Relaxed structures from a DFT study of the reaction O-ZrCl3* + H2O → O-ZrCl2(OH)* + HCl (co-reactant's ligand exchange; following O-H* + ZrCl4 → O-ZrCl3* + HCl; the grafted Zr is bonded to one O and one OH of the surface) on α-cristobalite SiO2(101) with 4.9 single silanols per nm²

They can include metastable forms and reference structures, such as a clean host or a free molecule. Learned potentials proposed many of the starting structures, and made any amorphous part.

A slab (Cl3H15O64Si32Zr), relaxed in r2SCAN+rVV10 with the first 40 atoms held:
115
Lattice="12.8567 0 0 -2.0524 12.6918 0 0 0 25" pbc="T T F"
H 7.08 2.814 6
H 3.353 5.987 6
H -0.375 9.16 6
H 8.755 12.333 6
H 1.73 0.184 6.474
H 10.859 3.357 6.474
H 7.132 6.53 6.474
H 3.405 9.703 6.474
O 5.86 1.102 7.332
O 2.133 4.275 7.332
O 11.262 7.448 7.332
O 7.535 10.621 7.332
Si 6.589 2.542 7.355
Si 2.862 5.715 7.355
Si -0.866 8.888 7.355
Si 8.264 12.061 7.355
Si 2.254 0.294 7.843
O 9.266 0.518 7.774
Si 11.383 3.467 7.843
O 5.539 3.691 7.774
Si 7.656 6.64 7.843
O 1.812 6.864 7.774
Si 3.929 9.813 7.843
O 10.942 10.037 7.774
O 0 2.816 7.898
O 9.129 5.989 7.898
O 5.402 9.162 7.898
O 1.675 12.335 7.898
Si 5.232 0.017 8.345
O 2.383 1.84 8.29
Si 1.505 3.19 8.345
O 11.512 5.013 8.29
Si 10.634 6.363 8.345
O 7.785 8.186 8.29
Si 6.907 9.536 8.345
O 4.058 11.358 8.29
O 7.806 2.577 8.414
O 4.078 5.75 8.414
O 0.351 8.923 8.414
O 9.48 12.096 8.414
Si 1.65 8.064 8.849
Si 9.105 1.718 8.856
O 10.407 2.672 8.865
Si 5.379 4.894 8.854
O 6.681 5.849 8.862
O 2.951 9.022 8.864
Si 10.781 11.237 8.855
O -0.776 12.195 8.863
O 5.221 0.663 9.827
O 1.514 3.825 9.825
O 10.649 7.002 9.825
O 6.948 10.195 9.814
O 1.455 7.466 10.336
O 8.905 1.143 10.356
O 5.2 4.342 10.361
O 10.607 10.658 10.354
O 5.469 8.518 11.179
Si 6.264 9.927 11.241
Si 4.547 0.448 11.275
O 0.044 2.182 11.262
Si 0.837 3.595 11.268
O 9.222 5.334 11.263
Si 9.988 6.762 11.273
O 1.684 11.738 11.264
O -0.172 4.815 11.592
O 8.963 7.965 11.605
O 5.23 11.126 11.569
O 3.576 1.678 11.651
Si 9.385 1.34 11.893
Si 5.677 4.571 11.894
Si 1.937 7.697 11.864
Si 11.067 10.87 11.895
O 10.854 0.729 12.13
O 7.139 3.945 12.149
O 3.415 7.098 12.105
O 2.057 9.272 12.192
O -0.324 10.256 12.172
O 9.489 2.9 12.283
O 5.807 6.138 12.269
Si 4.954 7.504 12.342
O -1.672 12.439 12.256
O 5.735 0.422 12.381
Si 12.398 1.12 12.388
O 1.995 3.626 12.391
Si 8.69 4.298 12.4
O 11.153 6.805 12.395
O 7.405 9.948 12.383
Si 1.229 10.644 12.376
Si -0.385 5.935 12.746
Si 8.731 9.092 12.75
Si 5.003 12.254 12.698
O 8.332 0.53 12.835
Si 3.341 2.821 12.786
O 4.609 3.82 12.844
O 0.894 6.923 12.827
O 9.998 10.093 12.829
O 5.162 8.266 13.771
O 1.598 11.257 13.827
O -0.253 1.782 13.858
O 8.92 4.972 13.862
O 4.627 11.439 14.103
O 3.018 2.176 14.234
H 9.819 4.917 14.215
O -0.737 5.226 14.166
H 6.024 8.156 14.194
O 8.368 8.393 14.171
H 4.928 10.516 14.16
H 0.601 1.645 14.286
H -0.269 4.42 14.404
H 8.806 7.569 14.404
H 3.753 2.038 14.85
Zr 2.624 11.712 15.407
Cl 5.681 1.199 15.643
Cl 3.532 9.818 16.467
Cl 0.818 12.146 16.849

A slab (Cl2H16O65Si32Zr), relaxed in r2SCAN+rVV10 with the first 40 atoms held:
116
Lattice="12.8567 0 0 -2.0524 12.6918 0 0 0 25" pbc="T T F"
H 7.08 2.814 6
H 3.353 5.987 6
H -0.375 9.16 6
H 8.755 12.333 6
H 1.73 0.184 6.474
H 10.859 3.357 6.474
H 7.132 6.53 6.474
H 3.405 9.703 6.474
O 5.86 1.102 7.332
O 2.133 4.275 7.332
O 11.262 7.448 7.332
O 7.535 10.621 7.332
Si 6.589 2.542 7.355
Si 2.862 5.715 7.355
Si -0.866 8.888 7.355
Si 8.264 12.061 7.355
Si 2.254 0.295 7.843
O 9.267 0.518 7.774
Si 11.383 3.467 7.843
O 5.539 3.691 7.774
Si 7.656 6.64 7.843
O 1.812 6.864 7.774
Si 3.929 9.813 7.843
O 10.941 10.037 7.774
O 0 2.816 7.898
O 9.129 5.989 7.898
O 5.402 9.162 7.898
O 1.675 12.335 7.898
Si 5.232 0.017 8.345
O 2.383 1.84 8.29
Si 1.505 3.19 8.345
O 11.512 5.013 8.29
Si 10.634 6.363 8.345
O 7.785 8.186 8.29
Si 6.907 9.536 8.345
O 4.058 11.358 8.29
O 7.806 2.577 8.414
O 4.078 5.75 8.414
O 0.351 8.923 8.414
O 9.481 12.096 8.414
Si 1.645 8.062 8.846
Si 9.106 1.72 8.853
O 10.408 2.674 8.865
Si 5.378 4.894 8.854
O 6.682 5.847 8.863
O 2.951 9.016 8.866
Si 10.782 11.238 8.852
O -0.774 12.196 8.862
O 5.234 0.66 9.828
O 1.535 3.831 9.821
O 10.65 7.006 9.822
O 6.944 10.164 9.832
O 1.408 7.45 10.319
O 10.609 10.661 10.348
O 8.92 1.149 10.358
O 5.191 4.347 10.364
O 0.092 2.153 11.229
O 5.513 8.479 11.237
Si 4.582 0.412 11.28
Si 0.87 3.573 11.263
O 9.24 5.324 11.252
Si 10.006 6.754 11.276
Si 6.313 9.885 11.287
O 1.768 11.677 11.264
O -0.159 4.769 11.599
O 8.981 7.947 11.632
O 5.281 11.087 11.638
O 3.582 1.611 11.671
Si 1.928 7.637 11.836
Si 9.423 1.35 11.886
Si 5.676 4.54 11.898
Si -1.755 10.866 11.88
O 3.402 6.996 11.995
O 10.892 0.738 12.118
O 7.149 3.924 12.116
O -0.289 10.234 12.114
O 2.079 9.202 12.195
O 9.515 2.908 12.288
O 5.779 6.095 12.334
Si 4.91 7.457 12.339
O -1.626 12.433 12.252
O 5.785 0.416 12.373
Si 12.443 1.112 12.371
O 2.027 3.596 12.389
Si 8.693 4.296 12.384
O 11.182 6.776 12.383
O 7.457 9.902 12.421
Si 1.264 10.586 12.359
Si 5.052 12.258 12.712
O 8.376 0.545 12.84
Si 3.351 2.764 12.799
O 4.641 3.741 12.847
Si -0.376 5.89 12.751
O 0.914 6.867 12.832
Si 8.807 9.071 12.795
O 10.043 10.11 12.827
O 5.038 8.281 13.734
O -0.206 1.797 13.833
O 1.6 11.177 13.825
O 8.863 4.976 13.852
H 0.663 1.691 14.241
O 3.019 2.143 14.25
H 9.764 5.033 14.199
O -0.734 5.175 14.166
O 4.69 11.554 14.179
H -0.357 4.306 14.34
H 8.401 7.485 14.316
O 8.694 8.399 14.255
H 5.127 10.707 14.365
H 4.589 8.009 14.539
H 3.755 1.762 14.77
O 5.131 0.835 15.423
H 5.943 1.345 15.388
Zr 2.609 11.617 15.419
Cl 3.763 9.739 16.39
Cl 0.852 11.756 16.983

A slab (Cl2H16O65Si32Zr), relaxed in r2SCAN+rVV10 with the first 40 atoms held:
116
Lattice="12.8567 0 0 -2.0524 12.6918 0 0 0 25" pbc="T T F"
H 7.08 2.814 6
H 3.353 5.987 6
H -0.375 9.16 6
H 8.755 12.333 6
H 1.73 0.184 6.474
H 10.859 3.357 6.474
H 7.132 6.53 6.474
H 3.405 9.703 6.474
O 5.86 1.102 7.332
O 2.133 4.275 7.332
O 11.262 7.448 7.332
O 7.535 10.621 7.332
Si 6.589 2.542 7.355
Si 2.862 5.715 7.355
Si -0.866 8.888 7.355
Si 8.264 12.061 7.355
Si 2.254 0.295 7.843
O 9.267 0.518 7.774
Si 11.383 3.467 7.843
O 5.539 3.691 7.774
Si 7.656 6.64 7.843
O 1.812 6.864 7.774
Si 3.929 9.813 7.843
O 10.941 10.037 7.774
O 0 2.816 7.898
O 9.129 5.989 7.898
O 5.402 9.162 7.898
O 1.675 12.335 7.898
Si 5.232 0.017 8.345
O 2.383 1.84 8.29
Si 1.505 3.19 8.345
O 11.512 5.013 8.29
Si 10.634 6.363 8.345
O 7.785 8.186 8.29
Si 6.907 9.536 8.345
O 4.058 11.358 8.29
O 7.806 2.577 8.414
O 4.078 5.75 8.414
O 0.351 8.923 8.414
O 9.481 12.096 8.414
Si 1.646 8.062 8.846
Si 9.106 1.719 8.853
O 10.407 2.675 8.864
Si 5.378 4.894 8.854
O 6.681 5.848 8.863
O 2.952 9.017 8.866
Si 10.782 11.238 8.851
O -0.774 12.195 8.862
O 5.237 0.661 9.827
O 1.536 3.833 9.821
O 10.641 7.003 9.825
O 6.942 10.167 9.831
O 1.418 7.454 10.322
O 10.609 10.661 10.347
O 8.923 1.139 10.353
O 5.187 4.339 10.359
O 0.089 2.16 11.228
O 5.522 8.475 11.237
Si 4.586 0.414 11.279
Si 0.871 3.578 11.263
O 9.237 5.334 11.278
Si 10.006 6.762 11.287
Si 6.312 9.887 11.284
O 1.774 11.677 11.26
O -0.153 4.777 11.601
O 8.987 7.961 11.645
O 5.275 11.084 11.638
O 3.583 1.61 11.669
Si 1.936 7.642 11.84
Si 9.429 1.345 11.88
Si 5.68 4.529 11.891
Si -1.747 10.872 11.875
O 3.41 7.002 12.009
O 10.898 0.73 12.113
O 7.15 3.904 12.101
O -0.282 10.234 12.105
O 2.089 9.207 12.199
O -1.613 12.439 12.241
O 9.523 2.904 12.271
O 5.79 6.086 12.318
Si 4.925 7.448 12.338
O 5.787 0.417 12.374
Si 12.446 1.112 12.366
O 2.029 3.596 12.387
Si 8.69 4.285 12.39
O 11.19 6.785 12.384
O 7.456 9.911 12.418
Si 1.269 10.589 12.356
Si 5.055 12.26 12.711
O 8.382 0.541 12.835
Si 3.353 2.763 12.797
O 4.643 3.74 12.845
Si -0.371 5.897 12.754
O 0.92 6.874 12.834
Si 8.812 9.094 12.8
O 10.053 10.123 12.83
O 5.085 8.254 13.743
O -0.204 1.793 13.83
O 1.598 11.186 13.821
O 8.829 4.926 13.873
H 0.666 1.688 14.237
O 3.02 2.141 14.248
H 9.723 5.063 14.214
O -0.723 5.184 14.17
O 4.697 11.557 14.179
H -0.358 4.309 14.338
O 8.716 8.454 14.276
H 8.143 7.695 14.409
H 5.147 10.719 14.372
H 4.563 8.039 14.522
H 3.754 1.757 14.767
O 5.125 0.824 15.432
H 5.929 1.348 15.445
Zr 2.613 11.606 15.416
Cl 3.768 9.707 16.354
Cl 0.87 11.714 16.996

A slab (Cl2H16O65Si32Zr), relaxed in r2SCAN+rVV10 with the first 40 atoms held:
116
Lattice="12.8567 0 0 -2.0524 12.6918 0 0 0 25" pbc="T T F"
H 7.08 2.814 6
H 3.353 5.987 6
H -0.375 9.16 6
H 8.755 12.333 6
H 1.73 0.184 6.474
H 10.859 3.357 6.474
H 7.132 6.53 6.474
H 3.405 9.703 6.474
O 5.86 1.102 7.332
O 2.133 4.275 7.332
O 11.262 7.448 7.332
O 7.535 10.621 7.332
Si 6.589 2.542 7.355
Si 2.862 5.715 7.355
Si -0.866 8.888 7.355
Si 8.264 12.061 7.355
Si 2.254 0.294 7.843
O 9.266 0.518 7.774
Si 11.383 3.467 7.843
O 5.539 3.691 7.774
Si 7.656 6.64 7.843
O 1.812 6.864 7.774
Si 3.929 9.813 7.843
O 10.942 10.037 7.774
O 0 2.816 7.898
O 9.129 5.989 7.898
O 5.402 9.162 7.898
O 1.675 12.335 7.898
Si 5.232 0.017 8.345
O 2.383 1.84 8.29
Si 1.505 3.19 8.345
O 11.512 5.013 8.29
Si 10.634 6.363 8.345
O 7.785 8.186 8.29
Si 6.907 9.536 8.345
O 4.058 11.358 8.29
O 7.806 2.577 8.414
O 4.078 5.75 8.414
O 0.351 8.923 8.414
O 9.48 12.096 8.414
Si 1.645 8.062 8.846
Si 9.106 1.718 8.857
O 10.408 2.673 8.865
Si 5.377 4.895 8.855
O 6.682 5.846 8.864
O 2.951 9.016 8.866
Si 10.783 11.238 8.852
O -0.775 12.197 8.862
O 5.232 0.654 9.832
O 1.529 3.836 9.819
O 10.643 7.001 9.826
O 6.962 10.169 9.827
O 1.41 7.458 10.323
O 10.618 10.658 10.349
O 8.917 1.15 10.361
O 5.18 4.353 10.365
O 0.07 2.165 11.222
O 5.512 8.48 11.206
Si 4.579 0.411 11.286
Si 0.854 3.581 11.256
O 9.241 5.322 11.272
Si 10.001 6.754 11.284
Si 6.31 9.888 11.269
O 1.741 11.688 11.267
O -0.166 4.783 11.596
O 8.977 7.951 11.636
O 5.274 11.09 11.596
O 3.591 1.622 11.676
Si 1.926 7.651 11.84
Si 9.405 1.341 11.897
Si 5.668 4.55 11.898
Si -1.758 10.875 11.882
O 3.401 7.014 12.003
O 10.881 0.739 12.129
O 7.137 3.926 12.106
O -0.295 10.244 12.147
O 2.074 9.216 12.203
O -1.632 12.445 12.24
O 9.492 2.898 12.303
O 5.779 6.107 12.328
Si 4.915 7.471 12.322
O 5.772 0.389 12.388
Si 12.43 1.12 12.365
O 2.012 3.595 12.38
Si 8.678 4.291 12.397
O 11.181 6.788 12.388
O 7.44 9.898 12.418
Si 1.261 10.601 12.375
Si 5.044 12.23 12.708
O 8.367 0.515 12.84
Si 3.345 2.781 12.79
O 4.622 3.769 12.85
Si -0.378 5.901 12.752
O 0.913 6.878 12.834
Si 8.799 9.082 12.793
O 10.029 10.127 12.824
O 5.063 8.314 13.708
O -0.203 1.801 13.828
O 1.619 11.199 13.833
O 8.829 4.97 13.865
O 4.69 11.424 14.126
H 0.686 1.727 14.201
O 2.988 2.162 14.244
H 9.723 5.04 14.224
O -0.722 5.184 14.169
H 5.078 10.535 14.196
H -0.356 4.307 14.328
H 8.3 7.555 14.344
O 8.705 8.422 14.262
H 4.587 8.076 14.511
H 3.723 1.915 14.828
Zr 2.681 11.523 15.431
Cl 5.562 1.09 15.728
Cl 3.705 9.529 16.323
O 1.297 11.644 16.713
H 0.686 11.653 17.447

A slab (Cl2H16O65Si32Zr), relaxed in r2SCAN+rVV10 with the first 40 atoms held:
116
Lattice="12.8567 0 0 -2.0524 12.6918 0 0 0 25" pbc="T T F"
H 7.08 2.814 6
H 3.353 5.987 6
H -0.375 9.16 6
H 8.755 12.333 6
H 1.73 0.184 6.474
H 10.859 3.357 6.474
H 7.132 6.53 6.474
H 3.405 9.703 6.474
O 5.86 1.102 7.332
O 2.133 4.275 7.332
O 11.262 7.448 7.332
O 7.535 10.621 7.332
Si 6.589 2.542 7.355
Si 2.862 5.715 7.355
Si -0.866 8.888 7.355
Si 8.264 12.061 7.355
Si 2.254 0.294 7.843
O 9.266 0.518 7.774
Si 11.383 3.467 7.843
O 5.539 3.691 7.774
Si 7.656 6.64 7.843
O 1.812 6.864 7.774
Si 3.929 9.813 7.843
O 10.942 10.037 7.774
O 0 2.816 7.898
O 9.129 5.989 7.898
O 5.402 9.162 7.898
O 1.675 12.335 7.898
Si 5.232 0.017 8.345
O 2.383 1.84 8.29
Si 1.505 3.19 8.345
O 11.512 5.013 8.29
Si 10.634 6.363 8.345
O 7.785 8.186 8.29
Si 6.907 9.536 8.345
O 4.058 11.358 8.29
O 7.806 2.577 8.414
O 4.078 5.75 8.414
O 0.351 8.923 8.414
O 9.48 12.096 8.414
Si 9.107 1.72 8.852
O 10.407 2.677 8.863
Si 5.378 4.892 8.851
O 6.678 5.851 8.863
Si 1.651 8.063 8.85
O 2.951 9.023 8.864
Si 10.78 11.237 8.854
O -0.775 12.194 8.863
O 5.223 0.667 9.825
O 1.518 3.839 9.82
O 10.65 7.018 9.819
O 6.919 10.175 9.826
O 5.2 4.307 10.345
O 1.479 7.452 10.335
O 8.93 1.146 10.352
O 10.59 10.66 10.351
O 9.175 5.388 11.243
Si 4.547 0.472 11.276
O 0.067 2.198 11.261
Si 0.848 3.618 11.267
Si 9.972 6.796 11.261
O 5.426 8.583 11.295
Si 6.247 9.977 11.273
O 1.697 11.755 11.278
O 3.565 1.699 11.63
O -0.17 4.833 11.587
O 8.964 8.017 11.587
O 5.257 11.215 11.587
Si 9.42 1.391 11.879
Si 5.681 4.55 11.873
Si 1.936 7.7 11.869
Si 11.072 10.88 11.885
O 10.877 0.765 12.149
O 7.145 3.933 12.139
O -0.322 10.25 12.132
O 9.538 2.961 12.221
O 5.811 6.13 12.189
O 3.403 7.095 12.171
O 2.063 9.278 12.166
O -1.657 12.448 12.236
O 5.734 0.49 12.382
Si 12.429 1.136 12.39
O 2.006 3.661 12.391
Si 8.69 4.326 12.376
O 11.131 6.814 12.389
Si 4.951 7.476 12.383
O 7.406 9.995 12.401
Si 1.226 10.645 12.367
Si -0.401 5.951 12.74
Si 8.732 9.129 12.744
Si 5.019 12.357 12.706
O 8.349 0.635 12.835
Si 3.338 2.829 12.782
O 4.618 3.818 12.841
O 0.871 6.948 12.825
O 10.006 10.117 12.838
O 8.92 4.984 13.844
O 1.56 11.222 13.834
O -0.197 1.786 13.861
O 5.206 8.073 13.889
O 4.676 11.619 14.141
H 0.69 1.712 14.236
O 2.988 2.177 14.217
H 9.819 4.931 14.195
O -0.758 5.243 14.159
H 6.129 8.051 14.183
O 8.35 8.409 14.154
H -0.273 4.453 14.415
H 8.837 7.622 14.416
H 5.261 10.912 14.44
H 3.688 1.831 14.795
H 4.113 8.964 15.233
Zr 2.618 11.26 15.469
O 3.683 9.685 15.716
Cl 5.249 0.855 16.064
Cl 0.924 10.928 17.077
